Relaxed crystal structures

Rb2SiSeS2 (C2/m), relaxed in r2SCAN+rVV10:
{"group": "C2/m", "cell": {"a": 13.124, "b": 6.96, "c": 9.515, "beta": 123.61}, "sites": [["Rb", "4i", 0.3091, 0.5, 0.1846], ["Rb", "4i", 0.0838, 0.5, 0.3696], ["Si", "4i", 0.1208, 0, 0.187], ["S", "4i", 0.2921, 0, 0.2235], ["S", "4i", 0.1135, 0, 0.399], ["Se", "4g", 0, 0.2476, 0]]}

Rb2SiSeS2 (C2/m), relaxed in r2SCAN+rVV10:
{"group": "C2/m", "cell": {"a": 13.311, "b": 6.892, "c": 9.65, "beta": 125.23}, "sites": [["Rb", "4i", 0.2918, 0.5, 0.175], ["Rb", "4i", 0.0769, 0.5, 0.3616], ["Si", "4i", 0.1148, 0, 0.1765], ["S", "4i", 0.2874, 0, 0.2226], ["Se", "4i", 0.1074, 0, 0.4004], ["S", "4g", 0, 0.2354, 0]]}

Rb2Ac2SeS3 (Pm), relaxed in r2SCAN+rVV10:
{"group": "Pm", "cell": {"a": 7.744, "b": 4.471, "c": 8.124, "beta": 108.55}, "sites": [["Rb", "1a", 0, 0, 0], ["Rb", "1b", 0.514, 0.5, 0.0045], ["Ac", "1a", 0.5064, 0, 0.4948], ["Ac", "1b", 1.0014, 0.5, 0.4948], ["Se", "1a", 0.2456, 0, 0.7186], ["S", "1b", 0.7388, 0.5, 0.6992], ["S", "1a", 0.7711, 0, 0.2927], ["S", "1b", 0.2691, 0.5, 0.2938]]}

Rb2Ac2SeS3 (R3m), relaxed in r2SCAN+rVV10:
{"group": "R3m", "cell": {"a": 4.47, "c": 46.185}, "sites": [["Rb", "3a", 0, 0, 0], ["Rb", "3a", 0, 0, 0.4973], ["Ac", "3a", 0, 0, 0.7488], ["Ac", "3a", 0, 0, 0.2461], ["S", "3a", 0, 0, 0.3818], ["S", "3a", 0, 0, 0.1161], ["S", "3a", 0, 0, 0.8792], ["Se", "3a", 0, 0, 0.617]]}

Rb2Ac2SeS3 (P3m1), relaxed in r2SCAN+rVV10:
{"group": "P3m1", "cell": {"a": 4.456, "c": 15.51}, "sites": [["Ac", "1a", 0, 0, 0], ["Ac", "1a", 0, 0, 0.4922], ["Rb", "1c", "2/3", "1/3", 0.2464], ["Rb", "1b", "1/3", "2/3", 0.7385], ["S", "1b", "1/3", "2/3", 0.1006], ["S", "1b", "1/3", "2/3", 0.3906], ["S", "1c", "2/3", "1/3", 0.593], ["Se", "1c", "2/3", "1/3", 0.8878]]}
